Relaxed structures from a DFT study of these cases:
- bis(acetylacetonato)dioxomolybdenum adsorbed on a full inhibitor layer of aniline (bound by aniline → C6H6N* + ½ H2; 2.6 per nm²) on bare Mo(110)
- the reaction MoO2(acac)2 → MoO(acac)2* + O* (MoO2(acac)2 = bis(acetylacetonato)dioxomolybdenum) at a full inhibitor layer of aniline (bound by aniline → C6H6N* + ½ H2; 2.6 per nm²) on bare Mo(110)
- the reaction MoO2(acac)2 → C10H13MoO6* + H* (by C-H scission; MoO2(acac)2 = bis(acetylacetonato)dioxomolybdenum) at a full inhibitor layer of aniline (bound by aniline → C6H6N* + ½ H2; 2.6 per nm²) on bare Mo(110)
- bis(acetylacetonato)dioxomolybdenum adsorbed on a full inhibitor layer of aniline (bound by aniline → C6H6N* + ½ H2; 2.6 per nm²), less one molecule per cell, on bare Mo(110)
- the reaction MoO2(acac)2 → C10H13MoO6* + H* (by C-H scission; MoO2(acac)2 = bis(acetylacetonato)dioxomolybdenum) at a full inhibitor layer of aniline (bound by aniline → C6H6N* + ½ H2; 2.6 per nm²), less one molecule per cell, on bare Mo(110)

They can include metastable forms and reference structures, such as a clean host or a free molecule. Learned potentials proposed many of the starting structures, and made any amorphous part.

A slab (C34H38Mo89N4O6), relaxed in r2SCAN+rVV10 with the first 44 atoms held:
171
Lattice="12.9631 0 0 -6.1003 11.8623 0 0 0 30" pbc="T T F"
Mo 6.482 0 6
Mo 9.15 0.539 6
Mo 11.819 1.078 6
Mo 1.525 1.618 6
Mo 4.194 2.157 6
Mo 6.863 2.696 6
Mo 9.532 3.235 6
Mo -0.762 3.774 6
Mo 1.906 4.314 6
Mo 4.575 4.853 6
Mo 7.244 5.392 6
Mo -3.05 5.931 6
Mo -0.381 6.47 6
Mo 2.288 7.01 6
Mo 4.957 7.549 6
Mo 7.625 8.088 6
Mo -2.669 8.627 6
Mo 0 9.166 6
Mo 2.669 9.706 6
Mo 5.338 10.245 6
Mo -4.957 10.784 6
Mo -2.288 11.323 6
Mo 0 0 8.223
Mo 2.669 0.539 8.223
Mo 5.338 1.078 8.223
Mo 8.007 1.618 8.223
Mo 10.676 2.157 8.223
Mo 0.381 2.696 8.223
Mo 3.05 3.235 8.223
Mo 5.719 3.774 8.223
Mo 8.388 4.314 8.223
Mo -1.906 4.853 8.223
Mo 0.763 5.392 8.223
Mo 3.431 5.931 8.223
Mo 6.1 6.47 8.223
Mo 8.769 7.01 8.223
Mo -1.525 7.549 8.223
Mo 1.144 8.088 8.223
Mo 3.813 8.627 8.223
Mo 6.482 9.166 8.223
Mo -3.813 9.706 8.223
Mo -1.144 10.245 8.223
Mo 1.525 10.784 8.223
Mo 4.194 11.323 8.223
Mo 11.825 1.074 10.429
Mo 1.524 1.61 10.383
Mo 4.219 2.137 10.443
Mo 9.545 3.222 10.428
Mo 4.589 4.856 10.427
Mo -0.371 6.454 10.448
Mo 4.947 7.561 10.401
Mo -2.675 8.604 10.435
Mo -0.003 9.146 10.407
Mo -4.945 10.793 10.417
Mo 9.168 0.523 10.492
Mo 6.867 2.664 10.45
Mo -0.781 3.802 10.472
Mo 1.916 4.301 10.455
Mo 7.24 5.411 10.463
Mo 9.881 5.936 10.461
Mo 2.292 7.017 10.511
Mo 7.637 8.093 10.482
Mo 2.648 9.721 10.524
Mo 5.335 10.235 10.485
Mo -2.299 11.339 10.47
Mo 0.369 11.844 10.486
Mo 0 0.021 12.609
Mo 2.702 0.587 12.599
Mo 7.915 1.663 12.619
Mo 0.45 2.603 12.579
Mo 3.028 3.264 12.563
Mo 5.675 3.821 12.615
Mo 8.459 4.254 12.628
Mo -1.884 4.854 12.627
Mo 3.468 5.986 12.571
Mo 6.145 6.48 12.576
Mo -1.563 7.544 12.622
Mo 6.447 9.223 12.551
Mo -3.87 9.722 12.648
Mo -1.122 10.203 12.58
Mo 1.508 10.733 12.64
Mo 10.724 2.157 12.693
Mo 1.081 8.023 12.704
Mo 5.281 1.127 12.813
Mo 0.707 5.432 12.79
Mo 8.742 7.056 12.827
Mo 4.165 11.498 12.76
Mo 3.994 8.558 12.867
O 2.384 4.722 13.759
N 2.705 11.155 14.324
N 3.817 0.271 14.396
N -0.672 4.689 14.383
N 7.249 6.201 14.39
C 7.046 4.785 14.545
C -2.461 10.713 14.544
H 1.528 3.181 14.62
C -0.657 3.271 14.559
C 2.91 9.784 14.62
C 0.656 1.148 14.659
C 3.358 7.122 14.701
C 12.423 0.38 14.828
C 6.71 1.922 14.769
C 8.04 2.526 14.777
C 5.556 2.807 14.812
C 8.201 3.973 14.815
C 5.726 4.233 14.788
C 1.945 7.532 14.823
C -2.67 7.821 14.782
C -1.366 8.478 14.77
C -3.859 8.664 14.814
C 1.716 8.941 14.778
C -1.276 9.933 14.773
C -3.753 10.105 14.807
C 11.151 1.1 14.866
C 11.111 2.538 14.863
C 0.617 2.613 14.859
H 3.538 6.079 14.945
H 1.562 0.699 15.039
C 4.424 7.996 15.11
C 4.196 9.368 15.077
H 2.464 11.745 15.118
H 3.572 0.794 15.242
H 4.949 4.848 15.22
H 6.621 0.976 15.301
H 8.788 1.952 15.31
H 4.642 2.46 15.281
H -0.783 5.203 15.257
H 7.091 6.712 15.259
H -2.719 6.878 15.318
H -0.587 7.943 15.301
H 8.222 8.277 15.311
H -0.476 10.441 15.298
H -4.542 10.685 15.264
H 10.357 0.617 15.42
H 10.32 3.059 15.377
H 9.012 4.435 15.369
H 1.309 6.903 15.444
H 0.923 9.358 15.386
H 4.946 10.089 15.374
H 6.398 11.329 15.411
H 5.353 7.587 15.482
O 2.518 4.301 16.574
O 2.723 1.638 16.998
Mo 1.298 3.213 16.997
H 4.903 0.223 17.188
H -2.586 5.612 17.191
O -0.399 4.199 17.311
H -2.573 11.004 17.322
O 0.131 1.513 17.589
H 5.25 11.345 17.604
C -2.021 11.79 17.845
C -1.508 3.902 17.894
C 3.177 1.106 18.067
C 11.917 1.479 18.094
C -2.436 5.056 18.122
C 11.109 2.603 18.283
C 11.42 0.119 18.492
H 9.559 4.731 18.499
H 10.137 2.462 18.734
H -1.991 5.754 18.837
H -1.617 11.39 18.772
H 10.447 0.153 18.978
O 1.432 3.37 19.088
H 6.046 11.51 19.159
C 2.935 1.531 19.379
C 2.147 2.606 19.812
H 3.443 0.974 20.154
C 2.102 2.928 21.279
H 2.47 3.944 21.431
H 1.061 2.915 21.61
H 2.687 2.237 21.881

A slab (C24H24Mo88N4), relaxed in r2SCAN+rVV10 with the first 44 atoms held:
140
Lattice="12.9631 0 0 -6.1003 11.8623 0 0 0 22.5" pbc="T T F"
Mo 6.482 0 6
Mo 9.15 0.539 6
Mo 11.819 1.078 6
Mo 1.525 1.618 6
Mo 4.194 2.157 6
Mo 6.863 2.696 6
Mo 9.532 3.235 6
Mo -0.762 3.774 6
Mo 1.906 4.314 6
Mo 4.575 4.853 6
Mo 7.244 5.392 6
Mo -3.05 5.931 6
Mo -0.381 6.47 6
Mo 2.288 7.01 6
Mo 4.957 7.549 6
Mo 7.625 8.088 6
Mo -2.669 8.627 6
Mo 0 9.166 6
Mo 2.669 9.706 6
Mo 5.338 10.245 6
Mo -4.957 10.784 6
Mo -2.288 11.323 6
Mo 0 0 8.223
Mo 2.669 0.539 8.223
Mo 5.338 1.078 8.223
Mo 8.007 1.618 8.223
Mo 10.676 2.157 8.223
Mo 0.381 2.696 8.223
Mo 3.05 3.235 8.223
Mo 5.719 3.774 8.223
Mo 8.388 4.314 8.223
Mo -1.906 4.853 8.223
Mo 0.763 5.392 8.223
Mo 3.431 5.931 8.223
Mo 6.1 6.47 8.223
Mo 8.769 7.01 8.223
Mo -1.525 7.549 8.223
Mo 1.144 8.088 8.223
Mo 3.813 8.627 8.223
Mo 6.482 9.166 8.223
Mo -3.813 9.706 8.223
Mo -1.144 10.245 8.223
Mo 1.525 10.784 8.223
Mo 4.194 11.323 8.223
Mo 11.828 1.07 10.429
Mo 1.523 1.601 10.376
Mo 9.543 3.22 10.417
Mo -0.796 3.801 10.45
Mo 1.911 4.305 10.441
Mo 4.593 4.859 10.416
Mo 4.949 7.548 10.41
Mo -2.673 8.605 10.441
Mo 0 9.156 10.404
Mo -4.946 10.791 10.424
Mo 9.171 0.523 10.491
Mo 4.205 2.156 10.478
Mo 6.868 2.668 10.459
Mo 7.243 5.408 10.47
Mo 9.884 5.936 10.468
Mo -0.365 6.452 10.463
Mo 2.3 7.025 10.478
Mo 7.634 8.096 10.485
Mo 2.647 9.723 10.515
Mo 5.333 10.236 10.501
Mo -2.297 11.341 10.472
Mo 0.365 11.855 10.487
Mo 0.487 2.681 12.52
Mo 3.402 5.894 12.524
Mo 0.008 0.026 12.642
Mo 2.705 0.581 12.595
Mo 7.934 1.662 12.619
Mo 3.017 3.296 12.557
Mo 5.656 3.836 12.646
Mo 8.472 4.258 12.619
Mo -1.877 4.842 12.617
Mo 6.166 6.482 12.585
Mo -1.575 7.573 12.619
Mo 6.45 9.232 12.56
Mo -1.103 10.206 12.591
Mo 1.538 10.737 12.642
Mo 10.738 2.155 12.688
Mo 0.707 5.452 12.732
Mo 1.097 8.036 12.68
Mo -3.855 9.736 12.655
Mo 4.176 11.485 12.742
Mo 5.314 1.114 12.818
Mo 8.746 7.06 12.83
Mo 3.984 8.503 12.861
N 2.782 11.031 14.346
N 3.853 0.258 14.39
N -0.6 4.737 14.378
N 7.288 6.205 14.398
C -2.435 10.7 14.548
C -0.554 3.319 14.574
C 7.096 4.788 14.556
C 3.278 6.99 14.582
C 2.937 9.648 14.64
C 0.757 1.225 14.716
C 0.732 2.683 14.694
H 3.427 5.891 14.674
C 6.768 1.92 14.766
C 8.099 2.53 14.764
C 5.613 2.806 14.821
C 8.258 3.979 14.805
C 5.783 4.235 14.815
C 1.878 7.419 14.776
C -2.679 7.815 14.792
C -1.37 8.459 14.78
C -3.859 8.671 14.82
C 1.712 8.845 14.78
C -1.259 9.912 14.786
C -3.734 10.108 14.81
C 12.535 0.444 14.87
C 11.252 1.133 14.861
C 11.206 2.571 14.851
H 1.682 0.793 15.072
H 1.557 3.245 15.129
C 4.381 7.785 15.055
C 4.205 9.172 15.094
H 2.544 11.62 15.141
H -0.812 5.274 15.219
H 3.696 0.772 15.26
H 6.688 0.98 15.308
H 8.851 1.952 15.288
H 4.707 2.444 15.294
H 10.403 3.093 15.347
H 5.023 4.863 15.261
H 7.142 6.715 15.27
H -2.738 6.874 15.332
H -0.592 7.911 15.297
H 8.215 8.298 15.313
H -0.452 10.412 15.31
H -4.518 10.701 15.257
H 10.448 0.628 15.381
H 9.07 4.443 15.356
H 1.247 6.809 15.422
H 5.297 7.319 15.389
H 0.933 9.274 15.396
H 4.981 9.852 15.427
H 6.503 11.371 15.416

A slab (C34H38Mo89N4O6), relaxed in r2SCAN+rVV10 with the first 44 atoms held:
171
Lattice="12.9631 0 0 -6.1003 11.8623 0 0 0 30" pbc="T T F"
Mo 6.482 0 6
Mo 9.15 0.539 6
Mo 11.819 1.078 6
Mo 1.525 1.618 6
Mo 4.194 2.157 6
Mo 6.863 2.696 6
Mo 9.532 3.235 6
Mo -0.762 3.774 6
Mo 1.906 4.314 6
Mo 4.575 4.853 6
Mo 7.244 5.392 6
Mo -3.05 5.931 6
Mo -0.381 6.47 6
Mo 2.288 7.01 6
Mo 4.957 7.549 6
Mo 7.625 8.088 6
Mo -2.669 8.627 6
Mo 0 9.166 6
Mo 2.669 9.706 6
Mo 5.338 10.245 6
Mo -4.957 10.784 6
Mo -2.288 11.323 6
Mo 0 0 8.223
Mo 2.669 0.539 8.223
Mo 5.338 1.078 8.223
Mo 8.007 1.618 8.223
Mo 10.676 2.157 8.223
Mo 0.381 2.696 8.223
Mo 3.05 3.235 8.223
Mo 5.719 3.774 8.223
Mo 8.388 4.314 8.223
Mo -1.906 4.853 8.223
Mo 0.763 5.392 8.223
Mo 3.431 5.931 8.223
Mo 6.1 6.47 8.223
Mo 8.769 7.01 8.223
Mo -1.525 7.549 8.223
Mo 1.144 8.088 8.223
Mo 3.813 8.627 8.223
Mo 6.482 9.166 8.223
Mo -3.813 9.706 8.223
Mo -1.144 10.245 8.223
Mo 1.525 10.784 8.223
Mo 4.194 11.323 8.223
Mo 11.82 1.063 10.436
Mo 1.516 1.593 10.373
Mo 9.536 3.223 10.427
Mo 4.584 4.858 10.425
Mo 2.286 6.996 10.434
Mo 4.947 7.532 10.372
Mo -2.66 8.618 10.436
Mo 0.009 9.165 10.438
Mo -4.943 10.787 10.43
Mo 6.475 0.04 10.464
Mo 9.173 0.538 10.51
Mo 4.184 2.15 10.469
Mo 6.872 2.684 10.46
Mo -0.798 3.802 10.457
Mo 1.91 4.314 10.464
Mo 7.236 5.399 10.467
Mo 9.893 5.963 10.487
Mo -0.365 6.472 10.521
Mo 7.616 8.09 10.484
Mo 2.644 9.733 10.453
Mo 5.349 10.242 10.472
Mo -2.295 11.339 10.458
Mo 0.495 2.649 12.52
Mo 3.929 8.583 12.524
Mo -1.06 10.228 12.535
Mo 2.72 0.55 12.609
Mo 3.021 3.255 12.574
Mo 5.574 3.714 12.613
Mo 8.422 4.336 12.622
Mo -1.865 4.819 12.617
Mo 3.439 5.92 12.635
Mo 6.129 6.47 12.62
Mo 6.465 9.184 12.575
Mo -3.877 9.714 12.641
Mo 1.584 10.756 12.607
Mo 6.861 11.858 12.643
Mo 7.986 1.682 12.728
Mo 10.743 2.146 12.707
Mo -1.537 7.64 12.746
Mo 1.235 8.058 12.711
Mo 4.15 11.371 12.746
Mo 5.344 1.029 12.81
Mo 0.705 5.439 12.759
Mo 8.823 7.024 12.796
N 7.513 5.747 14.006
N -2.15 11.836 14.345
N -0.657 4.611 14.373
N 2.754 10.535 14.39
C -2.431 10.414 14.48
C -0.584 3.193 14.554
C 7.215 4.513 14.596
C 2.827 9.108 14.554
C 0.834 1.155 14.672
C 0.738 2.613 14.674
C 4.262 7.078 14.683
C 4.158 8.536 14.685
C -1.344 9.462 14.697
C 11.338 0.942 14.806
C 11.209 2.385 14.848
C 5.561 2.655 14.825
C 8.262 3.564 14.814
C 5.837 4.072 14.763
C 1.798 6.852 14.793
C -4.04 8.557 14.821
C -3.767 9.969 14.806
C 12.649 0.318 14.855
C 6.64 1.678 14.853
C 3.118 6.236 14.851
C -2.953 7.588 14.857
C 1.659 8.297 14.853
H 1.789 0.767 15.011
C 8.007 2.148 14.958
H 5.227 6.697 15.017
C -1.601 8.069 14.96
H 9.234 3.972 15.057
H -0.411 9.889 15.05
H 1.512 3.204 15.166
H 5.132 4.746 15.224
H -0.944 5.101 15.236
H 7.972 8.25 15.246
H 4.925 9.125 15.185
H 2.543 11.043 15.25
H 3.967 0.436 15.259
H 10.539 0.376 15.278
H 6.435 0.717 15.312
H 4.611 2.381 15.276
H 1.003 6.278 15.267
H -3.138 6.641 15.347
H -4.458 10.651 15.277
H 3.209 5.3 15.392
H 0.857 8.728 15.435
H 6.645 11.249 15.405
H 8.705 1.551 15.534
H 10.429 2.814 15.46
H -0.916 7.5 15.577
H 10.358 4.788 16.708
O -1.849 5.384 16.806
H 0.929 1.309 17.33
H 2.505 7.585 17.373
H 2.629 1.843 17.492
H 3.098 4.159 17.818
C 1.623 1.92 17.907
C 2.047 4.397 17.924
H 3.736 6.424 17.91
C 1.124 3.337 17.959
O -0.128 3.486 18.075
C 1.7 5.739 18.079
C 2.741 6.815 18.11
O 0.491 6.149 18.246
H 9.401 1.369 18.379
Mo -1.265 5.308 18.678
O 10.261 3.843 18.799
H 1.643 1.521 18.926
H 2.731 7.291 19.095
H 8.209 2.365 19.196
C 9.163 1.854 19.33
O -2.044 6.575 19.45
C 10.233 2.86 19.621
H 9.075 1.097 20.106
O -0.452 4.573 20.487
C 11.094 2.671 20.699
C -0.815 3.517 21.087
H 10.923 1.795 21.308
H 1.022 3.025 22.029
C -0.021 3.179 22.314
H -0.392 2.294 22.824
H -0.039 4.032 22.994

A slab (C28H32Mo89N3O6), relaxed in r2SCAN+rVV10 with the first 44 atoms held:
158
Lattice="12.9631 0 0 -6.1003 11.8623 0 0 0 27.5" pbc="T T F"
Mo 6.482 0 6
Mo 9.15 0.539 6
Mo 11.819 1.078 6
Mo 1.525 1.618 6
Mo 4.194 2.157 6
Mo 6.863 2.696 6
Mo 9.532 3.235 6
Mo -0.762 3.774 6
Mo 1.906 4.314 6
Mo 4.575 4.853 6
Mo 7.244 5.392 6
Mo -3.05 5.931 6
Mo -0.381 6.47 6
Mo 2.288 7.01 6
Mo 4.957 7.549 6
Mo 7.625 8.088 6
Mo -2.669 8.627 6
Mo 0 9.166 6
Mo 2.669 9.706 6
Mo 5.338 10.245 6
Mo -4.957 10.784 6
Mo -2.288 11.323 6
Mo 0 0 8.223
Mo 2.669 0.539 8.223
Mo 5.338 1.078 8.223
Mo 8.007 1.618 8.223
Mo 10.676 2.157 8.223
Mo 0.381 2.696 8.223
Mo 3.05 3.235 8.223
Mo 5.719 3.774 8.223
Mo 8.388 4.314 8.223
Mo -1.906 4.853 8.223
Mo 0.763 5.392 8.223
Mo 3.431 5.931 8.223
Mo 6.1 6.47 8.223
Mo 8.769 7.01 8.223
Mo -1.525 7.549 8.223
Mo 1.144 8.088 8.223
Mo 3.813 8.627 8.223
Mo 6.482 9.166 8.223
Mo -3.813 9.706 8.223
Mo -1.144 10.245 8.223
Mo 1.525 10.784 8.223
Mo 4.194 11.323 8.223
Mo 11.804 1.056 10.442
Mo 1.536 1.574 10.399
Mo 6.871 2.694 10.416
Mo 9.545 3.231 10.45
Mo -0.791 3.792 10.427
Mo 4.57 4.851 10.426
Mo 7.225 5.398 10.443
Mo 9.89 5.96 10.448
Mo 2.287 7.004 10.44
Mo 4.956 7.536 10.398
Mo -0.002 9.189 10.447
Mo -4.963 10.767 10.432
Mo 6.463 0.003 10.491
Mo 9.169 0.538 10.498
Mo 4.191 2.159 10.458
Mo 1.913 4.312 10.463
Mo -0.363 6.46 10.485
Mo 7.608 8.102 10.481
Mo -2.655 8.643 10.515
Mo 2.636 9.721 10.469
Mo 5.321 10.246 10.453
Mo -2.269 11.332 10.47
Mo 0.463 2.681 12.46
Mo 3.954 8.58 12.55
Mo 2.665 0.552 12.565
Mo 2.983 3.289 12.587
Mo 5.621 3.736 12.625
Mo 8.345 4.278 12.573
Mo 6.101 6.386 12.58
Mo -1.47 7.656 12.63
Mo -3.747 9.763 12.641
Mo 1.584 10.741 12.61
Mo 6.828 11.82 12.634
Mo 5.336 1.087 12.657
Mo 8.043 1.665 12.683
Mo 10.762 2.141 12.712
Mo -1.909 4.855 12.685
Mo 0.724 5.448 12.712
Mo 3.389 5.922 12.66
Mo 1.169 8.072 12.697
Mo 6.542 9.12 12.658
Mo 4.167 11.317 12.73
Mo 8.743 6.925 12.79
Mo -1.145 10.259 12.952
O -2.519 6.443 13.939
O 8.03 8.668 13.98
N -0.523 4.532 14.34
N 7.37 5.741 14.283
N 2.77 10.574 14.389
C 1.035 1.078 14.53
C -0.406 3.119 14.544
C 7.114 4.349 14.531
C 0.939 2.552 14.583
C 2.795 9.155 14.59
C 6.644 1.533 14.719
C 5.529 2.475 14.73
Mo -3.008 8.312 14.713
C 4.097 8.539 14.734
C -0.098 0.255 14.847
H 2.021 0.654 14.802
C 11.553 0.859 14.841
C 11.387 2.301 14.846
C 8.222 3.439 14.753
C 5.767 3.896 14.787
C 4.154 7.085 14.762
C 7.99 2.025 14.902
C 2.977 6.29 14.902
C 1.682 6.955 14.866
C 1.603 8.39 14.866
H 6.459 0.528 15.072
H 4.584 2.144 15.14
H 1.737 3.123 15.067
H 9.137 3.873 15.141
H 7.841 6.195 15.076
H 5.099 6.663 15.091
O -0.889 10.507 15.052
H -0.832 5.07 15.154
H 0.723 8.895 15.234
H 4.892 9.113 15.205
H 2.511 11.103 15.222
H 10.756 0.267 15.287
H 5.057 4.55 15.273
H 0.839 6.427 15.294
H 6.909 11.141 15.296
H 3.043 5.334 15.412
H 8.694 1.436 15.48
H 10.598 2.734 15.454
O -1.363 7.766 15.892
O -3.539 9.892 16.008
O 8.926 7.114 16.171
H 4.007 0.583 16.254
C -0.968 10.652 16.317
C 4.777 0.138 16.884
H 5.628 0.821 16.906
H 1.798 0.191 17.041
C -0.886 8.253 16.979
C -4.339 9.904 16.998
H 6.726 5.894 17.131
C 8.154 7.475 17.126
C -0.762 9.611 17.242
C 7.956 8.791 17.529
H 0.366 6.657 17.616
C -4.536 11.221 17.699
C 7.438 6.355 17.824
H 4.394 0.04 17.898
C -0.476 7.237 18.006
H 8.155 5.58 18.1
H -5.56 11.32 18.06
H -1.297 6.538 18.182
H -0.579 9.903 18.27
H 7.292 8.966 18.364
H -3.874 11.267 18.568
H 6.898 6.692 18.706
H -0.173 7.696 18.945

A slab (C28H32Mo89N3O6), relaxed in r2SCAN+rVV10 with the first 44 atoms held:
158
Lattice="12.9631 0 0 -6.1003 11.8623 0 0 0 27.5" pbc="T T F"
Mo 6.482 0 6
Mo 9.15 0.539 6
Mo 11.819 1.078 6
Mo 1.525 1.618 6
Mo 4.194 2.157 6
Mo 6.863 2.696 6
Mo 9.532 3.235 6
Mo -0.762 3.774 6
Mo 1.906 4.314 6
Mo 4.575 4.853 6
Mo 7.244 5.392 6
Mo -3.05 5.931 6
Mo -0.381 6.47 6
Mo 2.288 7.01 6
Mo 4.957 7.549 6
Mo 7.625 8.088 6
Mo -2.669 8.627 6
Mo 0 9.166 6
Mo 2.669 9.706 6
Mo 5.338 10.245 6
Mo -4.957 10.784 6
Mo -2.288 11.323 6
Mo 0 0 8.223
Mo 2.669 0.539 8.223
Mo 5.338 1.078 8.223
Mo 8.007 1.618 8.223
Mo 10.676 2.157 8.223
Mo 0.381 2.696 8.223
Mo 3.05 3.235 8.223
Mo 5.719 3.774 8.223
Mo 8.388 4.314 8.223
Mo -1.906 4.853 8.223
Mo 0.763 5.392 8.223
Mo 3.431 5.931 8.223
Mo 6.1 6.47 8.223
Mo 8.769 7.01 8.223
Mo -1.525 7.549 8.223
Mo 1.144 8.088 8.223
Mo 3.813 8.627 8.223
Mo 6.482 9.166 8.223
Mo -3.813 9.706 8.223
Mo -1.144 10.245 8.223
Mo 1.525 10.784 8.223
Mo 4.194 11.323 8.223
Mo 11.808 1.059 10.449
Mo 1.543 1.581 10.403
Mo 6.875 2.674 10.418
Mo 9.557 3.222 10.424
Mo -0.789 3.795 10.435
Mo 4.57 4.849 10.412
Mo 2.286 7.008 10.437
Mo 4.959 7.537 10.399
Mo -0.005 9.19 10.449
Mo -4.962 10.769 10.435
Mo 9.176 0.525 10.469
Mo 4.204 2.168 10.471
Mo 1.912 4.319 10.457
Mo 7.232 5.397 10.458
Mo 9.889 5.946 10.473
Mo -0.37 6.465 10.488
Mo 7.613 8.096 10.499
Mo -2.666 8.638 10.524
Mo 2.638 9.721 10.463
Mo 5.328 10.246 10.453
Mo -2.269 11.335 10.475
Mo 0.349 11.856 10.474
Mo 0.465 2.697 12.452
Mo 2.665 0.574 12.566
Mo 8.015 1.621 12.612
Mo 2.985 3.31 12.594
Mo 5.675 3.763 12.644
Mo 8.416 4.206 12.569
Mo 3.381 5.931 12.642
Mo 6.083 6.39 12.565
Mo -1.495 7.66 12.634
Mo 3.942 8.589 12.557
Mo -3.76 9.782 12.644
Mo 1.574 10.774 12.605
Mo 6.833 11.835 12.635
Mo 5.324 1.14 12.66
Mo 10.738 2.132 12.709
Mo -1.933 4.875 12.703
Mo 0.743 5.484 12.717
Mo 1.156 8.096 12.681
Mo 6.534 9.135 12.655
Mo 4.173 11.325 12.723
Mo 8.677 6.95 12.92
Mo -1.158 10.286 12.908
O -2.504 6.459 13.98
O 8.03 8.703 14.008
N -0.459 4.58 14.332
N 7.202 6.117 14.362
N 2.78 10.621 14.379
C 1.036 1.097 14.526
C -0.336 3.174 14.549
C 0.99 2.576 14.571
C 7.105 4.699 14.569
C 2.761 9.201 14.584
C 5.751 2.619 14.744
Mo -2.99 8.344 14.727
C 4.032 8.536 14.749
H 2.008 0.645 14.801
C 6.973 1.832 14.792
C 11.441 2.392 14.844
C 8.234 2.503 14.841
C 8.319 3.956 14.794
C 5.819 4.063 14.801
C 4.023 7.083 14.791
C -0.121 0.307 14.85
C 11.548 0.951 14.871
C 2.815 6.337 14.898
C 1.549 7.053 14.874
C 1.54 8.485 14.855
H 1.82 3.122 15.032
O -0.881 10.658 14.99
H 4.844 2.181 15.137
H -0.787 5.114 15.141
H 4.935 6.62 15.144
H 6.926 0.835 15.212
H 7.108 6.689 15.198
H 0.677 9.035 15.194
H 4.847 9.081 15.219
H 2.539 11.159 15.212
H 10.742 0.392 15.34
H 9.035 1.96 15.323
H 9.149 4.486 15.253
H 5.01 4.623 15.251
H 0.683 6.575 15.313
H 6.866 11.195 15.309
H 10.66 2.892 15.407
H 2.844 5.372 15.395
O -1.316 7.879 15.897
O -3.523 9.922 16.017
H 3.963 0.705 16.194
O 9.087 7.129 16.244
C -0.967 10.804 16.253
C 4.767 0.291 16.805
H 5.606 0.989 16.778
H 1.721 0.2 17.027
C -0.847 8.41 16.965
C -4.311 9.913 17.021
C 8.337 7.465 17.213
C -0.746 9.777 17.193
H 7.285 5.607 17.342
H 0.445 6.865 17.646
C 8.044 8.782 17.577
C -4.535 11.232 17.71
H 4.425 0.211 17.834
C 7.773 6.321 18.012
C -0.411 7.434 18.021
H -5.538 11.289 18.131
H -1.214 6.72 18.216
H -0.568 10.093 18.214
H 7.392 8.938 18.426
H 8.595 5.783 18.491
H -3.824 11.325 18.536
H 7.07 6.65 18.774
H -0.118 7.927 18.946

A slab (C18H18Mo88N3), relaxed in r2SCAN+rVV10 with the first 44 atoms held:
127
Lattice="12.9631 0 0 -6.1003 11.8623 0 0 0 22.5" pbc="T T F"
Mo 6.482 0 6
Mo 9.15 0.539 6
Mo 11.819 1.078 6
Mo 1.525 1.618 6
Mo 4.194 2.157 6
Mo 6.863 2.696 6
Mo 9.532 3.235 6
Mo -0.762 3.774 6
Mo 1.906 4.314 6
Mo 4.575 4.853 6
Mo 7.244 5.392 6
Mo -3.05 5.931 6
Mo -0.381 6.47 6
Mo 2.288 7.01 6
Mo 4.957 7.549 6
Mo 7.625 8.088 6
Mo -2.669 8.627 6
Mo 0 9.166 6
Mo 2.669 9.706 6
Mo 5.338 10.245 6
Mo -4.957 10.784 6
Mo -2.288 11.323 6
Mo 0 0 8.223
Mo 2.669 0.539 8.223
Mo 5.338 1.078 8.223
Mo 8.007 1.618 8.223
Mo 10.676 2.157 8.223
Mo 0.381 2.696 8.223
Mo 3.05 3.235 8.223
Mo 5.719 3.774 8.223
Mo 8.388 4.314 8.223
Mo -1.906 4.853 8.223
Mo 0.763 5.392 8.223
Mo 3.431 5.931 8.223
Mo 6.1 6.47 8.223
Mo 8.769 7.01 8.223
Mo -1.525 7.549 8.223
Mo 1.144 8.088 8.223
Mo 3.813 8.627 8.223
Mo 6.482 9.166 8.223
Mo -3.813 9.706 8.223
Mo -1.144 10.245 8.223
Mo 1.525 10.784 8.223
Mo 4.194 11.323 8.223
Mo 11.819 1.054 10.442
Mo 1.538 1.566 10.403
Mo 6.879 2.702 10.432
Mo 4.577 4.862 10.424
Mo 9.889 5.951 10.434
Mo 4.942 7.542 10.389
Mo -0.004 9.187 10.441
Mo -4.947 10.757 10.441
Mo 6.483 0.044 10.463
Mo 9.173 0.542 10.521
Mo 4.193 2.167 10.466
Mo 9.551 3.23 10.458
Mo -0.776 3.801 10.457
Mo 1.912 4.304 10.47
Mo 7.225 5.401 10.459
Mo -0.365 6.471 10.491
Mo 2.282 7 10.455
Mo 7.608 8.08 10.464
Mo -2.678 8.609 10.466
Mo 2.642 9.728 10.476
Mo 5.326 10.24 10.475
Mo -2.263 11.323 10.471
Mo 0.49 2.664 12.497
Mo 2.674 0.536 12.572
Mo 3.014 3.276 12.573
Mo 5.635 3.788 12.615
Mo 8.465 4.309 12.58
Mo -1.83 4.858 12.648
Mo 3.405 5.959 12.609
Mo 6.158 6.494 12.612
Mo -1.589 7.559 12.569
Mo 3.915 8.567 12.614
Mo 6.519 9.153 12.602
Mo -3.859 9.647 12.577
Mo -1.134 10.267 12.564
Mo 1.52 10.784 12.614
Mo 5.34 1.079 12.683
Mo 8.01 1.711 12.73
Mo 10.785 2.116 12.725
Mo 8.774 6.946 12.682
Mo 1.111 8.129 12.699
Mo 6.858 11.8 12.674
Mo 0.753 5.496 12.834
Mo 4.135 11.342 12.762
N 7.396 5.815 14.3
N -0.615 4.565 14.41
N 2.672 10.621 14.402
C 7.091 4.406 14.492
C 0.968 1.123 14.599
C 0.836 2.587 14.636
C -0.514 3.139 14.551
C 2.596 9.202 14.596
C 8.17 3.442 14.71
C 3.816 7.045 14.71
C 11.477 0.869 14.832
C 6.52 1.594 14.799
C 5.45 2.577 14.79
C 5.741 3.986 14.793
C 2.562 6.313 14.826
C 3.849 8.505 14.776
C 12.802 0.278 14.87
H 1.952 0.731 14.9
C 7.886 2.042 14.934
C 11.294 2.309 14.863
C 1.319 7.081 14.879
C 1.352 8.524 14.878
H 1.601 3.176 15.143
H 9.098 3.842 15.105
H 4.696 6.565 15.127
H 6.287 0.612 15.201
H 4.488 2.277 15.192
H 5.042 4.674 15.245
H 7.661 6.287 15.166
H 2.419 11.166 15.225
H 10.687 0.271 15.283
H -0.867 5.045 15.274
H 4.641 9.007 15.321
H 0.517 9.084 15.28
H 2.589 5.387 15.392
H 0.477 6.632 15.392
H 6.85 11.194 15.376
H 8.575 1.469 15.545
H 10.491 2.729 15.458
